Relaxed structures: amorphous Ge32As28Se22S18

A learned potential made each cell by melting and quenching, and DFT then relaxed it at 0 K.

A cell of the glass, with its volume free (28 As, 32 Ge, 18 S and 22 Se atoms), relaxed in r2SCAN+rVV10:
100
Lattice="13.7479 0 0 0 13.7479 0 0 0 13.7479" pbc="T T T"
Ge 7.971 0.643 0.03
Se 9.713 4.006 0.194
Se 7.539 8.706 0.18
Ge 10.339 1.617 0.583
Ge 7.47 11.03 0.896
Se 0.015 1.125 0.995
Se 1.401 4.757 1.009
Ge 4.03 9.979 1.079
As 3.679 2.279 1.163
As 9.531 7.511 1.158
Ge 4.237 13.542 1.346
Ge 12.865 5.894 1.412
Se 1.818 10.834 1.351
Se 11.135 12.696 1.478
Ge 6.11 2.621 1.584
Se 7.017 5.375 1.6
Se 3.867 7.681 1.605
Ge 13.242 9.487 1.834
S 6.574 0.216 1.865
Ge 6.189 7.516 2.081
S 5.698 10.846 2.349
Ge 9.481 11.254 2.35
As 10.684 9.101 2.622
Se 0.297 7.348 3.198
As 2.642 1.831 3.345
Ge 0.779 3.554 3.254
As 10.382 5.733 3.454
Se 8.122 2.48 3.641
Ge 8.099 4.868 3.735
Ge 1.727 12.001 3.701
S 4.716 4.875 4.054
S 13.272 10.99 4.134
As 11.869 2.127 4.192
Se 6.494 7.997 4.421
Se 8.634 12.02 4.439
Se 3.03 10.12 4.695
As 10.261 7.804 4.761
As 1.605 5.273 5.032
Ge 3.907 3.009 5.053
Ge 11.498 4.37 5.198
Ge 12.718 7.645 5.23
As 6.386 5.734 5.326
As 10.786 12.458 5.45
Ge 9.718 1.952 5.491
S 13.27 1.309 5.756
Se 5.735 1.797 5.987
As 13.414 9.894 6.099
As 13.303 5.541 6.398
S 2.392 3.682 6.551
Ge 3.513 11.328 6.623
S 9.898 3.833 6.722
S 2.588 13.387 6.694
As 11.016 10.368 6.754
As 8.828 7.049 7.028
As 9.788 0.127 7.247
As 5.81 11.924 7.329
Ge 4.615 0.328 7.477
As 7.96 9.245 7.548
Ge 12.133 0.852 7.665
As 3.667 7.718 7.691
S 10.812 6.784 8.027
Se 13.473 12.72 8.375
As 3.041 9.91 8.624
Se 5.298 4.658 8.656
As 1.841 6.447 8.872
As 11.597 11.382 8.979
Se 12.71 2.663 9.1
Se 12.939 9.364 9.386
As 2.278 2.132 9.516
Ge 5.159 6.918 9.512
As 5.133 11.007 9.535
As 7.629 6.938 9.614
As 4.631 1.212 9.751
Ge 3.201 4.465 9.765
Ge 10.719 8.178 9.788
As 8.45 9.258 9.893
Se 9.33 3.562 10.152
As 3.756 12.818 10.613
Ge 1.402 9.945 10.768
Ge 11.351 2.661 11.06
Se 1.788 7.495 11.057
S 10.852 6.675 11.41
S 3.588 4.766 11.937
Se 7.141 6.035 11.947
Ge 4.307 6.957 11.94
Se 2.203 1.818 11.951
S 10.861 0.823 12.114
S 13.42 12.355 12.089
Ge 8.194 3.912 12.2
S 12.767 4.107 12.179
S 10.604 10.221 12.451
As 7.437 12.305 12.518
S 4.51 10.281 12.686
S 6.612 2.288 12.757
Ge 4.967 12.596 12.776
Ge 11.047 8.135 13.074
Ge 0.534 2.93 13.324
Ge 1.439 13.28 13.26
S 13.212 7.865 13.665
Ge 12.386 11.13 13.682

A cell of the glass, with its volume free (28 As, 32 Ge, 18 S and 22 Se atoms), relaxed in r2SCAN+rVV10:
100
Lattice="13.9735 0 0 0 13.9735 0 0 0 13.9735" pbc="T T T"
Ge 9.683 1.801 0.094
S 11.206 3.455 0.13
As 2.112 8.861 0.312
Ge 12.651 1.764 0.457
As 8.415 12.427 0.736
Se 7.741 5.597 0.806
Se 7.573 2.152 1.01
S 2.772 12.512 1.076
Se 11.056 0.177 1.226
Ge 1.661 3.454 1.169
Ge 9.238 7.423 1.184
S 0.935 5.523 1.653
Ge 4.778 11.944 1.846
S 0.263 1.845 1.947
Ge 1.599 10.723 1.884
S 3.505 2.797 2.239
As 13.292 8.381 2.18
As 7.805 9.143 2.236
As 9.623 10.863 2.229
Ge 13.039 10.941 2.153
Ge 7.642 0.133 2.338
Ge 11.173 7.291 2.778
Se 5.417 13.924 3.141
As 4.703 9.881 3.189
Se 11.644 5.021 3.473
Ge 0.023 5.246 3.698
As 2.471 10.145 4.095
As 9.198 0.417 4.174
Ge 2.956 3.414 4.323
S 3.787 5.514 4.35
S 7.87 5.936 4.307
As 12.066 12.666 4.373
Ge 8.301 8.134 4.454
As 9.643 11.988 4.503
Ge 2.828 12.588 4.649
S 0.761 3.463 4.797
Se 10.628 8.491 4.805
As 6.192 11.079 4.84
S 0.403 6.961 5.086
Ge 9.056 4.339 5.537
Ge 7.114 0.654 5.706
S 7.212 2.936 5.737
Se 13.195 11.093 5.827
Se 3.713 1.886 5.921
Ge 2.414 6.414 5.855
Se 6.924 9.103 6.131
Se 11.304 2.527 6.183
Se 4.506 11.865 6.332
Ge 11.929 0.164 6.441
Ge 1.127 12.531 6.498
As 0.268 0.845 6.842
Se 3.218 8.37 6.86
Ge 4.852 3.855 7.092
S 2.483 5.056 7.662
Se 10.185 11.053 7.766
As 11.476 6.238 7.876
As 9.401 4.916 7.999
As 10.202 2.597 8.3
Se 5.911 6.36 8.348
S 1.703 11.388 8.399
As 10.678 13.293 8.542
As 3.599 6.86 8.733
As 6.502 11.858 8.676
Se 7.328 0.079 9.095
Ge 13.61 0.934 9.194
As 13.179 4.978 9.232
S 4.9 2.954 9.307
Ge 8.539 10.659 9.447
As 8.279 8.244 9.689
Ge 10.63 7.517 9.802
As 12.698 12.741 9.798
As 12.072 2.877 9.92
Ge 2.574 12.623 10.026
Se 1.991 1.039 10.123
Se 12.192 9.299 10.096
Ge 5.786 4.766 10.165
Ge 4.965 12.033 10.613
S 1.633 8.24 10.727
S 7.792 4.452 11.08
Se 4.671 9.753 11.2
Ge 7.954 13.577 11.374
Ge 13.542 7.947 11.505
Se 9.294 11.577 11.525
As 13.001 5.603 11.649
Se 9.599 1.326 11.704
As 10.591 6.065 11.796
S 1.482 11.828 11.819
Se 4.84 5.868 12.078
As 7.941 8.427 12.143
Ge 2.461 9.824 12.098
Ge 11.715 13.201 12.132
S 13.441 1.012 12.49
Ge 7.189 6.108 12.518
As 5.781 13.435 12.55
Ge 1.903 1.023 12.796
S 1.95 3.395 12.966
As 10.239 8.204 13.044
Se 12.556 10.991 13.673
Ge 13.667 8.844 13.782
As 6.311 11.437 13.946

A cell of the glass, with its volume free (28 As, 32 Ge, 18 S and 22 Se atoms), relaxed in r2SCAN+rVV10:
100
Lattice="13.6945 0 0 0 13.6945 0 0 0 13.6945" pbc="T T T"
Se 5.297 11.046 0.026
Se 3.33 1.117 0.078
As 11.61 6.822 0.09
S 3.203 5.041 0.349
S 2.834 8.489 0.688
Ge 4.744 3.056 0.811
Ge 0.83 5.257 1.162
S 0.48 2.929 1.36
As 9.42 12.231 1.386
Se 2.092 11.727 1.517
As 11.973 10.196 1.63
Ge 3.819 6.781 1.666
Se 6.175 7.292 1.712
Ge 7.859 0.418 1.769
As 13.088 7.944 1.801
Ge 6.18 9.742 1.855
Ge 2.043 1.324 2.292
As 12.771 0.307 2.481
As 8.575 10.113 2.481
As 9.227 2.301 2.627
Ge 2.758 9.719 2.556
Ge 0.026 11.755 2.662
As 5.833 13.381 2.913
S 9.616 6.675 3.204
Se 3.65 2.999 3.384
As 10.824 12.566 3.447
Se 2.529 6.342 3.639
S 4.74 10.048 3.558
As 7.499 3.715 3.688
Ge 11.654 7.448 3.731
As 11.603 4.001 3.996
As 1.555 8.458 4.314
As 9.934 0.918 4.532
Ge 5.019 1.393 4.505
As 0.001 1.224 4.597
Ge 9.405 4.942 4.615
As 8.794 11.234 4.685
S 0.575 11.256 4.814
S 11.534 9.315 4.889
As 6.697 12.387 4.996
Se 12.699 5.794 5.278
Se 5.364 5.772 5.354
S 7.448 8.421 5.434
As 11.693 2.219 5.684
As 6.707 2.676 5.804
As 3.449 13.62 5.842
Ge 7.966 0.567 5.974
Ge 13.571 12.962 6.1
Ge 3.267 8.592 6.227
S 2.613 3.367 6.696
Se 11.266 12.545 6.684
Ge 5.859 7.681 6.816
Ge 8.236 10.034 6.886
Se 9.221 5.264 6.966
Ge 10.692 8.987 6.998
Ge 3.839 5.217 7.057
As 4.56 11.764 7.138
Ge 11.203 6.57 7.283
S 2.333 6.831 7.44
Ge 3.341 1.451 7.732
As 2.398 10.701 7.652
S 8.418 13.562 8.03
Se 12.572 9.781 8.357
As 0.655 12.562 8.393
Ge 10.62 0.382 8.531
S 5.347 4.762 8.63
Ge 0.52 3.074 8.685
Se 5.317 1.381 9.08
Ge 10.72 2.945 9.08
S 12.222 6.086 9.232
As 1.674 0.893 9.361
Ge 4.992 12.708 9.456
As 5.083 8.822 9.926
Ge 2.914 9.965 9.933
Ge 12.915 8.15 10.026
S 8.768 2.524 10.346
Se 1.825 4.577 10.296
Se 7.063 11.957 10.43
S 11.029 12.858 10.44
Ge 4.143 4.961 10.498
S 12.469 2.661 10.613
Se 9.589 9.152 10.92
Se 1.437 8.41 10.987
Se 3.242 12.093 11.019
As 7.064 6.589 11.334
As 4.644 7.117 11.624
Ge 12.053 0.704 11.675
Ge 6.231 10.118 11.71
Se 5.526 3.409 11.801
Ge 11.626 8.662 12.095
Ge 8.959 2.24 12.513
S 0.208 0.033 12.65
Se 13.415 5.717 12.622
As 7.962 8.561 12.581
Ge 1.216 2.213 12.789
Se 12.624 10.631 13.06
As 6.637 5.088 13.237
Se 7.099 0.914 13.251
S 10.806 1.389 13.426
Se 8.898 4.325 13.659

A cell of the glass, with its volume free (28 As, 32 Ge, 18 S and 22 Se atoms), relaxed in r2SCAN+rVV10:
100
Lattice="13.6575 0 0 0 13.6575 0 0 0 13.6575" pbc="T T T"
Se 8.404 5.201 0.183
S 0.902 2.591 0.324
Ge 10.933 8.407 0.338
As 12.891 9.956 0.272
As 0.19 5.856 0.356
As 9.02 2.854 0.516
As 6.708 1.756 0.639
Se 4.112 6.308 0.679
Ge 4.365 11.057 0.67
Ge 12.232 2.396 0.762
S 0.452 12.825 1.049
Se 9.461 13.392 0.98
Se 6.354 9.841 1.093
Ge 2.702 8.054 1.416
Ge 2.486 0.121 1.484
As 12.134 4.821 1.761
S 0.586 7.541 1.893
As 7.239 13.416 2.008
Se 5.584 3.087 2.251
Ge 1.627 2.183 2.419
Ge 8.695 5.962 2.429
S 3.843 12.295 2.445
Se 10.141 7.876 2.595
S 11.529 10.942 2.797
Ge 12.917 12.627 2.939
Ge 5.811 8.616 3.071
As 2.202 4.428 3.218
Se 11.58 0.932 3.392
S 9.47 4.035 3.42
As 6.451 6.248 3.44
S 3.552 8.741 3.37
As 13.423 4.618 3.867
S 7.795 0.657 4.037
Ge 13.481 2.157 4.096
Ge 6.237 2.239 4.423
Se 0.909 12.112 4.568
Ge 10.125 11.094 4.759
As 6.862 9.515 5.079
As 3.991 1.606 5.28
Ge 13.566 9.114 5.292
Se 4.35 11.855 5.547
As 2.691 3.754 5.557
Ge 9.15 4.453 5.583
Se 3.895 5.827 5.744
As 7.065 7.128 5.717
As 9.53 6.844 5.763
Ge 4.525 9.42 6.02
S 11.371 9.593 6.13
Se 6.965 3.654 6.18
Se 11.037 13.035 6.189
S 0.341 1.627 6.263
Ge 13.452 13.117 6.436
S 13.076 6.967 6.542
Se 10.838 3.334 6.837
Ge 7.192 12.624 7.085
S 1.29 9.655 7.315
Ge 0.39 4.978 7.546
Ge 3.672 12.568 7.661
As 4.213 1.308 7.835
Se 8.51 10.685 7.789
Ge 10.936 11.153 7.981
Ge 3.922 6.093 8.103
Ge 1.316 11.793 8.084
Se 9.595 6.88 8.158
As 5.209 8.201 8.4
S 8.058 1.011 8.481
Ge 13.573 7.961 8.605
Ge 10.669 4.819 8.691
S 1.85 6.322 8.996
Se 5.569 11.879 9.014
As 2.065 1.967 9.071
Se 11.593 0.38 9.335
As 4.889 4.205 9.395
S 12.693 5.105 9.525
Ge 6.074 0.643 9.775
S 3.733 9.157 9.825
As 6.851 7.541 10.21
Ge 9.4 0.577 10.256
Se 9.06 4.388 10.411
As 12.032 9.91 10.441
Se 1.387 11.655 10.462
As 9.805 8.874 10.595
As 2.846 3.66 10.71
Ge 1.475 0.361 10.933
Se 8.268 12.317 11.006
As 5.83 5.541 11.267
Ge 12.663 0.304 11.502
As 5.198 8.899 11.577
Ge 9.713 2.537 11.77
S 12.012 2.566 11.924
As 3.838 6.854 11.994
As 13.527 8.52 11.951
Se 4.302 2.536 12.33
Ge 11.865 11.564 12.296
Se 4.891 12.487 12.52
As 11.978 6.693 12.559
Ge 3.151 0.497 12.789
As 8.934 9.179 12.805
Ge 9.487 11.626 12.963
S 2.689 9.761 13.577

A cell of the glass, with its volume free (28 As, 32 Ge, 18 S and 22 Se atoms), relaxed in r2SCAN+rVV10:
100
Lattice="13.8475 0 0 0 13.8475 0 0 0 13.8475" pbc="T T T"
S 12.861 11.53 0.007
Ge 0.624 10.021 0.134
As 0.603 3.406 0.321
Se 9.766 13.256 0.327
Se 6.164 0.625 0.436
S 7.318 7.768 0.462
Se 13.525 7.874 0.525
Ge 11.751 0.69 0.681
As 8.914 3.247 0.887
Se 10.527 6.208 1.321
As 11.319 2.983 1.375
Ge 8.316 0.915 1.453
S 2.252 10.61 1.522
Se 2.98 0.213 1.59
Ge 11.623 8.236 1.924
Se 10.027 10.006 2.001
Ge 12.887 12.646 1.966
Se 5.341 4.657 2.194
Ge 1.497 12.474 2.575
Se 4.73 8.234 3.158
As 5.859 2.581 3.316
As 11.045 11.659 3.442
Ge 3.655 1.287 3.612
S 8.967 3.718 3.61
Ge 2.071 7.86 3.634
S 1.842 5.53 3.678
S 8.099 6.98 3.671
Se 8.193 0.193 3.763
Ge 5.944 6.298 3.779
S 12.588 8.031 3.902
Se 1.596 2.257 4.333
S 11.79 1.613 4.406
Ge 9.938 5.605 4.68
Ge 7.93 9.181 4.694
Ge 9.554 1.888 4.821
S 1.966 12.272 4.789
Ge 11.631 9.787 4.929
As 4.058 13.148 5.065
As 12.521 13.606 5.548
Ge 2.823 5.449 5.641
Ge 4.521 9.392 5.554
As 5.708 2.967 5.804
As 5.272 5.332 5.921
S 9.822 9.095 6.053
Se 2.549 7.808 6.196
Se 13.291 10.417 6.493
Ge 8.124 2.925 6.555
S 6.4 8.445 6.637
Ge 1.972 2.036 6.679
S 8.715 5.133 6.677
Se 12.625 6.542 6.792
As 10.553 0.074 6.986
As 4.016 0.669 7.129
Se 11.752 3.44 7.339
S 2.063 4.213 7.397
Ge 0.064 0.674 7.531
Se 6.586 12.303 7.604
Ge 12.999 8.557 7.937
Ge 5.247 6.845 8.089
As 10.156 11.993 8.405
Ge 11.849 1.435 8.596
Ge 9.081 6.743 8.598
Se 3.63 10.564 8.583
Se 8.306 1.952 8.733
Ge 12.572 5.134 8.796
Ge 3.152 12.917 8.813
Se 0.799 12.707 8.882
Ge 8.206 13.363 9.008
S 1.012 8.266 9.095
As 5.939 10.529 9.134
Se 6.95 5.366 9.191
S 11.313 9.169 9.251
As 10.633 5.572 10.272
As 5.355 1.642 10.409
As 1.945 2.629 10.364
Se 11.515 12.326 10.367
Ge 0.116 4.218 10.698
As 10.861 0.766 10.801
Ge 11.602 7.728 10.96
S 8.301 8.885 11.001
As 4.178 3.706 11.1
Ge 5.751 11.985 11.131
As 3.877 13.59 11.11
Ge 0.29 7.915 11.218
As 1.743 5.935 11.326
S 4.956 7.457 11.408
As 7.984 12.903 11.394
Ge 6.165 5.444 11.558
S 1.367 9.793 11.92
Ge 7.055 1.193 12.132
As 12.808 1.183 12.28
Se 8.733 2.868 12.292
Ge 6.508 8.677 12.43
As 10.031 8.896 12.513
As 1.864 1.817 12.743
As 12.345 3.56 12.874
Se 5.453 10.67 13.113
As 9.105 6.735 13.299
As 3.692 3.417 13.468
As 2.083 5.355 13.702

A cell of the glass, with its volume free (28 As, 32 Ge, 18 S and 22 Se atoms), relaxed in r2SCAN+rVV10:
100
Lattice="13.805 0 0 0 13.805 0 0 0 13.805" pbc="T T T"
As 3.051 10.242 0.05
Se 11.808 10.587 0.286
Ge 11.923 4.406 0.766
Se 10.064 5.811 1.078
As 5.014 9.099 1.071
S 4.108 12.782 1.07
Ge 8.345 3.984 1.242
Ge 4.965 1.132 1.444
As 4.649 4.339 1.444
Ge 5.817 11.413 1.514
Ge 13.641 0.18 1.788
S 2.856 5.737 1.812
As 6.542 5.794 1.942
Se 0.308 8.178 2.042
Ge 13.057 10.301 2.301
S 7.079 0.769 2.406
As 1.075 11.993 2.542
Se 11.345 0.003 2.742
As 1.025 2.093 2.84
Ge 12.863 3.626 2.927
As 9.313 10.289 2.964
As 3.9 9.109 3.258
S 8.746 3.776 3.742
As 3.43 6.685 3.778
As 8.068 8.311 3.927
Ge 6.273 11.534 3.951
Ge 6.704 4.681 4.097
Ge 11.456 1.987 4.244
Ge 1.048 7.391 4.194
As 11.484 10.018 4.18
Ge 6.256 1.184 4.434
As 4.775 3.135 4.4
As 8.595 12.051 4.544
Ge 13.491 5.348 4.633
As 5.881 9.276 4.749
Ge 0.353 12.577 4.824
Se 4.708 13.153 4.767
As -0.001 1.286 4.927
As 11.67 12.34 4.958
Se 11.326 5.93 5.526
Ge 9.496 2.796 5.752
S 0.507 8.818 5.892
As 7.935 0.785 6.127
Se 8.781 8.371 6.218
Se 1.31 4.682 6.272
Se 6.774 5.54 6.366
Ge 8.817 10.71 6.65
S 3.458 10.806 6.636
Ge 1.909 12.381 6.746
Ge 5.48 3.56 6.775
Se 4.009 7.526 6.858
As 2.995 0.789 6.978
Ge 0.365 2.663 6.978
Ge 2.253 9.053 7.392
As 11.083 11.28 7.533
Ge 11.451 5.012 7.701
S 12.137 2.872 7.852
As 6.735 1.832 7.992
S 7.281 11.154 8.247
S 0.279 11.88 8.2
S 3.853 3.942 8.32
As 4.945 0.103 8.375
Se 10.394 13.327 8.523
S 9.43 4.661 8.609
Se 1.427 1.477 8.68
Ge 4.107 6.084 8.724
Se 12.539 6.557 9.145
As 10.38 7.71 9.25
S 6.199 6.578 9.382
Ge 1.295 10.292 9.442
Ge 11.341 9.918 9.688
Ge 8.665 12.154 9.674
S 2.415 6.756 9.976
Se 4.214 1.188 10.392
S 2.515 11.907 10.445
S 5.147 9.457 10.71
Ge 9.923 4.711 10.84
S 7.62 13.756 10.847
As 13.383 9.469 11.02
As 11.545 2.863 11.189
Se 9.71 10.745 11.232
As 13.753 4.062 11.404
Ge 6.66 5.883 11.486
Ge 3.849 7.714 11.484
Se 7.84 3.829 11.621
Se 12.556 13.197 11.634
As 10.286 7.043 11.666
Ge 5.425 13.406 11.696
Ge 4.149 11.107 11.794
Se 8.05 7.645 12.253
Se 1.169 2.317 12.579
S 2.153 8.501 12.742
As 13.646 11.329 12.675
Se 4.708 5.811 12.814
S 6.217 1.153 13.181
Se 13.446 5.617 13.172
Ge 13.151 0.978 13.313
Ge 8.337 13.774 13.338
As 11.1 2.324 13.523
Se 7.556 11.452 13.719
